Relaxed structures: Fm-3m InTe(111) on Fm-3m CdF2(110)

5 cells of InTe(111) on 4 of CdF2(110), with [1-21] along [1-10]; the film is strained by +0.2% and −1.8% in the plane and +1.0% along its normal. The learned potential PET-MAD placed the film on the substrate, for up to three pairs of terminations. DFT then relaxed up to 6 Å on each side of the interface, with the rest of the substrate held and the rest of the film rigid, and the same atoms of each slab alone.

The interface (40 Cd, 80 F, 20 In and 20 Te atoms), relaxed in r2SCAN+rVV10:
160
Lattice="-7.6063 0 0 -3.8031 -10.7569 0 0 0 46.08" pbc="T T F"
F -7.603 -9.34 6.991
F -3.8 -9.34 6.991
F -7.609 -6.793 6.985
F -3.805 -6.793 6.985
F -7.603 -3.962 6.991
F -3.8 -3.962 6.991
F -7.609 -1.414 6.985
F -3.805 -1.414 6.985
Cd -9.507 -8.066 7.182
Cd -5.704 -8.066 7.182
Cd -5.704 -2.688 7.182
Cd -1.9 -2.688 7.182
Cd -7.607 -5.379 8.832
Cd -3.804 -5.379 8.832
Cd -3.804 -0.001 8.832
Cd -0.001 -0.001 8.832
F -9.508 -9.439 8.964
F -5.705 -9.439 8.964
F -9.51 -6.698 8.967
F -5.707 -6.698 8.967
F -5.704 -4.06 8.964
F -1.901 -4.06 8.964
F -5.707 -1.32 8.967
F -1.903 -1.32 8.967
F -7.607 -9.415 10.812
F -3.804 -9.415 10.812
Cd -9.509 -8.068 10.848
Cd -5.706 -8.068 10.848
F -7.608 -6.723 10.812
F -3.805 -6.723 10.812
F -7.608 -4.036 10.812
F -3.804 -4.036 10.812
Cd -5.706 -2.69 10.848
Cd -1.903 -2.69 10.848
F -7.608 -1.345 10.812
F -3.805 -1.345 10.812
F -9.508 -9.412 12.713
F -5.705 -9.412 12.713
F -9.508 -6.723 12.713
F -5.705 -6.723 12.713
Cd -7.606 -5.379 12.713
Cd -3.803 -5.379 12.713
F -5.705 -4.034 12.713
F -1.902 -4.034 12.713
F -5.705 -1.345 12.713
F -1.902 -1.345 12.713
Cd -3.803 0 12.713
Cd 0 0 12.713
F -7.606 -9.412 14.615
F -3.803 -9.412 14.615
Cd -9.508 -8.068 14.615
Cd -5.705 -8.068 14.615
F -7.606 -6.723 14.615
F -3.803 -6.723 14.615
F -7.606 -4.034 14.615
F -3.803 -4.034 14.615
Cd -5.705 -2.689 14.615
Cd -1.902 -2.689 14.615
F -7.606 -1.345 14.615
F -3.803 -1.345 14.615
F -9.508 -9.412 16.517
F -5.705 -9.412 16.517
F -9.508 -6.723 16.517
F -5.705 -6.723 16.517
Cd -7.606 -5.379 16.517
Cd -3.803 -5.379 16.517
F -5.705 -4.034 16.517
F -1.902 -4.034 16.517
F -5.705 -1.345 16.517
F -1.902 -1.345 16.517
Cd -3.803 0 16.517
Cd 0 0 16.517
F -7.606 -9.412 18.418
F -3.803 -9.412 18.418
Cd -9.508 -8.068 18.418
Cd -5.705 -8.068 18.418
F -7.606 -6.723 18.418
F -3.803 -6.723 18.418
F -7.606 -4.034 18.418
F -3.803 -4.034 18.418
Cd -5.705 -2.689 18.418
Cd -1.902 -2.689 18.418
F -7.606 -1.345 18.418
F -3.803 -1.345 18.418
F -9.514 -9.408 20.339
F -5.693 -9.414 20.296
F -9.549 -6.731 20.333
F -5.679 -6.724 20.313
Cd -7.617 -5.38 20.257
Cd -3.807 -5.381 20.337
F -5.681 -4.037 20.309
F -1.94 -4.03 20.331
F -1.907 -1.351 20.338
F -5.693 -1.344 20.294
Cd -7.604 0.001 20.309
Cd -3.8 -0.001 20.308
F -7.601 -6.761 22.084
F -7.599 -3.997 22.086
F -7.545 -9.459 22.193
F -3.85 -9.382 22.226
Cd -5.717 -8.07 22.231
Cd -5.715 -2.691 22.222
F -3.849 -1.38 22.219
F -7.546 -1.302 22.192
Cd -9.503 -8.101 22.264
F -3.841 -6.717 22.304
F -3.842 -4.048 22.295
Cd -1.897 -2.663 22.259
Cd -7.702 -5.377 23.87
F -9.401 -9.51 24.036
F -1.798 -1.265 24.034
Cd -3.808 -10.653 24.091
F -9.381 -6.77 24.124
Cd -3.76 -5.381 24.134
F -1.791 -4.005 24.112
Cd -3.805 -0.122 24.089
F -5.822 -9.31 24.233
F -5.937 -6.719 24.215
F -5.91 -4.056 24.204
F -5.817 -1.465 24.226
In -7.091 -8.044 25.777
In -7.038 -2.739 25.788
In -3.589 -9.838 26.81
In -3.59 -0.974 26.803
In -3.642 -5.42 26.851
Te -4.902 -7.619 28.355
Te -8.78 -5.402 28.352
Te -4.893 -3.193 28.354
Te -8.802 -9.732 28.558
Te -1.213 -1.061 28.558
In -9.995 -7.45 30.192
In -6.249 -5.413 30.201
In -2.39 -3.368 30.201
In -6.215 -9.729 30.332
In -6.208 -1.092 30.312
Te -3.729 -9.721 32.076
Te -7.532 -7.569 32.076
Te -3.729 -5.418 32.076
Te -7.532 -3.267 32.076
Te -3.729 -1.115 32.076
In -8.8 -9.721 33.883
In -4.997 -7.569 33.883
In -8.8 -5.418 33.883
In -4.997 -3.267 33.883
In -1.194 -1.115 33.883
Te -6.285 -9.718 35.56
Te -10.088 -7.567 35.56
Te -6.285 -5.415 35.56
Te -2.482 -3.264 35.56
Te -6.285 -1.112 35.56
In -3.683 -9.738 37.66
In -7.486 -7.587 37.66
In -3.683 -5.436 37.66
In -7.486 -3.284 37.66
In -3.683 -1.133 37.66
Te -8.775 -9.736 39.057
Te -4.971 -7.585 39.057
Te -8.775 -5.433 39.057
Te -4.971 -3.282 39.057
Te -1.168 -1.131 39.057

The strained slab of Fm-3m InTe(111) alone (20 In and 20 Te atoms), relaxed in r2SCAN+rVV10:
40
Lattice="-7.6063 0 0 -3.8031 -10.7569 0 0 0 25.6" pbc="T T F"
In -3.678 -9.719 6.551
In -7.481 -7.568 6.551
In -3.677 -5.418 6.551
In -7.481 -3.265 6.551
In -3.678 -1.115 6.551
Te -8.761 -9.71 8.443
Te -4.958 -7.559 8.444
Te -8.76 -5.407 8.443
Te -4.958 -3.256 8.443
Te -1.155 -1.104 8.443
In -6.232 -9.713 10.278
In -10.035 -7.561 10.278
In -6.232 -5.41 10.278
In -2.429 -3.259 10.278
In -6.232 -1.107 10.278
Te -3.726 -9.714 12.117
Te -7.529 -7.562 12.117
Te -3.726 -5.411 12.117
Te -7.529 -3.26 12.117
Te -3.726 -1.108 12.117
In -8.797 -9.714 13.924
In -4.994 -7.562 13.924
In -8.797 -5.411 13.924
In -4.994 -3.26 13.924
In -1.191 -1.108 13.924
Te -6.281 -9.711 15.601
Te -10.085 -7.56 15.601
Te -6.281 -5.408 15.601
Te -2.478 -3.257 15.601
Te -6.281 -1.105 15.601
In -3.68 -9.731 17.701
In -7.483 -7.58 17.701
In -3.68 -5.429 17.701
In -7.483 -3.277 17.701
In -3.68 -1.126 17.701
Te -8.771 -9.729 19.098
Te -4.968 -7.578 19.098
Te -8.771 -5.426 19.098
Te -4.968 -3.275 19.098
Te -1.165 -1.124 19.098

The interface (40 Cd, 80 F, 20 In and 20 Te atoms), relaxed in r2SCAN+rVV10:
160
Lattice="-7.6063 0 0 -3.8031 -10.7569 0 0 0 46.08" pbc="T T F"
F -7.603 -9.34 6.874
F -3.8 -9.34 6.874
F -7.609 -6.793 6.868
F -3.805 -6.793 6.868
F -7.603 -3.962 6.874
F -3.8 -3.962 6.874
F -7.609 -1.414 6.868
F -3.805 -1.414 6.868
Cd -9.507 -8.066 7.065
Cd -5.704 -8.066 7.065
Cd -5.704 -2.688 7.065
Cd -1.9 -2.688 7.065
Cd -7.607 -5.379 8.715
Cd -3.804 -5.379 8.715
Cd -3.804 -0.001 8.715
Cd -0.001 -0.001 8.715
F -9.508 -9.439 8.847
F -5.705 -9.439 8.847
F -5.704 -4.06 8.847
F -1.901 -4.06 8.847
F -9.51 -6.698 8.85
F -5.707 -6.698 8.85
F -5.707 -1.32 8.85
F -1.903 -1.32 8.85
F -7.607 -9.415 10.695
F -3.804 -9.415 10.695
Cd -9.509 -8.068 10.731
Cd -5.706 -8.068 10.731
F -7.608 -6.723 10.695
F -3.805 -6.723 10.695
F -7.608 -4.036 10.695
F -3.804 -4.036 10.695
Cd -5.706 -2.69 10.731
Cd -1.903 -2.69 10.731
F -7.608 -1.345 10.695
F -3.805 -1.345 10.695
F -9.508 -9.412 12.596
F -5.705 -9.412 12.596
F -9.508 -6.723 12.596
F -5.705 -6.723 12.596
Cd -7.606 -5.379 12.596
Cd -3.803 -5.379 12.596
F -5.705 -4.034 12.596
F -1.902 -4.034 12.596
F -5.705 -1.345 12.596
F -1.902 -1.345 12.596
Cd -3.803 0 12.596
Cd 0 0 12.596
F -7.606 -9.412 14.498
F -3.803 -9.412 14.498
Cd -9.508 -8.068 14.498
Cd -5.705 -8.068 14.498
F -7.606 -6.723 14.498
F -3.803 -6.723 14.498
F -7.606 -4.034 14.498
F -3.803 -4.034 14.498
Cd -5.705 -2.689 14.498
Cd -1.902 -2.689 14.498
F -7.606 -1.345 14.498
F -3.803 -1.345 14.498
F -9.508 -9.412 16.399
F -5.705 -9.412 16.399
F -9.508 -6.723 16.399
F -5.705 -6.723 16.399
Cd -7.606 -5.379 16.399
Cd -3.803 -5.379 16.399
F -5.705 -4.034 16.399
F -1.902 -4.034 16.399
F -5.705 -1.345 16.399
F -1.902 -1.345 16.399
Cd -3.803 0 16.399
Cd 0 0 16.399
F -7.606 -9.412 18.301
F -3.803 -9.412 18.301
Cd -9.508 -8.068 18.301
Cd -5.705 -8.068 18.301
F -7.606 -6.723 18.301
F -3.803 -6.723 18.301
F -7.606 -4.034 18.301
F -3.803 -4.034 18.301
Cd -5.705 -2.689 18.301
Cd -1.902 -2.689 18.301
F -7.606 -1.345 18.301
F -3.803 -1.345 18.301
F -9.501 -9.411 20.199
F -5.711 -9.411 20.198
F -9.51 -6.725 20.197
F -5.701 -6.725 20.2
Cd -7.606 -5.376 20.175
Cd -3.802 -5.378 20.169
F -5.711 -4.03 20.206
F -1.894 -4.029 20.206
F -5.713 -1.35 20.205
F -1.893 -1.35 20.206
Cd -7.606 -0.005 20.174
Cd -3.803 0 20.171
F -3.806 -9.41 22.039
F -7.61 -6.733 22.049
F -3.803 -4.023 22.044
F -3.804 -1.353 22.041
F -7.603 -9.391 22.067
Cd -9.51 -8.072 22.149
Cd -5.702 -8.07 22.149
F -3.8 -6.747 22.053
F -7.606 -4.014 22.082
F -7.605 -1.37 22.087
Cd -5.695 -2.689 22.166
Cd -1.911 -2.689 22.166
Cd -3.8 -5.393 23.844
Cd -7.602 -10.744 23.851
Cd -7.609 -5.381 23.85
Cd -7.606 -0.005 23.854
F -9.55 -9.458 23.992
F -5.659 -9.455 24.003
F -9.493 -6.681 23.999
F -5.721 -6.676 23.986
F -5.657 -4.087 24.017
F -1.949 -4.084 24.017
F -5.64 -1.303 24.025
F -1.962 -1.303 24.021
Te -3.889 -2.87 26.447
Te -3.866 -7.165 26.527
Te -7.634 -9.358 26.603
Te -7.601 -0.68 26.729
Te -7.591 -5.05 26.76
In -9.023 -7.228 27.95
In -1.46 -2.862 27.882
In -5.158 -9.267 28.025
In -4.99 -4.995 28.066
In -5.033 -0.773 28.058
Te -9.991 -9.255 30.084
Te -6.176 -7.163 30.086
Te -2.422 -4.971 30.078
Te -6.17 -2.828 30.08
Te -2.408 -0.709 30.086
In -7.483 -9.299 31.756
In -3.679 -7.148 31.756
In -7.483 -4.997 31.756
In -3.679 -2.845 31.756
In -7.483 -0.694 31.756
Te -4.947 -9.299 33.562
Te -8.75 -7.148 33.562
Te -4.947 -4.997 33.562
Te -1.144 -2.845 33.562
Te -4.947 -0.694 33.562
In -10.031 -9.301 35.401
In -6.228 -7.15 35.401
In -2.425 -4.998 35.401
In -6.228 -2.847 35.401
In -2.425 -0.695 35.401
Te -7.502 -9.301 37.211
Te -3.698 -7.15 37.211
Te -7.502 -4.998 37.211
Te -3.698 -2.847 37.211
Te -7.502 -0.696 37.211
In -4.982 -9.302 39.176
In -8.785 -7.151 39.176
In -4.982 -5 39.176
In -1.179 -2.848 39.176
In -4.982 -0.697 39.176

The strained slab of Fm-3m InTe(111) alone (20 In and 20 Te atoms), relaxed in r2SCAN+rVV10:
40
Lattice="-7.6063 0 0 -3.8031 -10.7569 0 0 0 25.92" pbc="T T F"
Te -7.629 -9.33 6.676
Te -3.826 -7.178 6.677
Te -7.628 -5.027 6.677
Te -3.827 -2.876 6.676
Te -7.63 -0.725 6.677
In -5.117 -9.33 8.086
In -8.92 -7.179 8.086
In -5.116 -5.027 8.088
In -1.314 -2.876 8.085
In -5.117 -0.725 8.086
Te -9.994 -9.299 10.176
Te -6.191 -7.147 10.176
Te -2.388 -4.995 10.176
Te -6.19 -2.844 10.177
Te -2.387 -0.693 10.176
In -7.48 -9.308 11.847
In -3.677 -7.157 11.847
In -7.48 -5.005 11.847
In -3.677 -2.854 11.847
In -7.48 -0.702 11.847
Te -4.944 -9.308 13.653
Te -8.747 -7.157 13.653
Te -4.944 -5.005 13.653
Te -1.141 -2.854 13.653
Te -4.944 -0.702 13.653
In -10.028 -9.309 15.492
In -6.225 -7.158 15.492
In -2.422 -5.007 15.492
In -6.225 -2.855 15.492
In -2.422 -0.704 15.492
Te -7.499 -9.31 17.302
Te -3.696 -7.158 17.302
Te -7.499 -5.007 17.302
Te -3.696 -2.856 17.302
Te -7.499 -0.704 17.302
In -4.979 -9.311 19.268
In -8.783 -7.16 19.268
In -4.979 -5.008 19.268
In -1.176 -2.857 19.268
In -4.979 -0.705 19.268
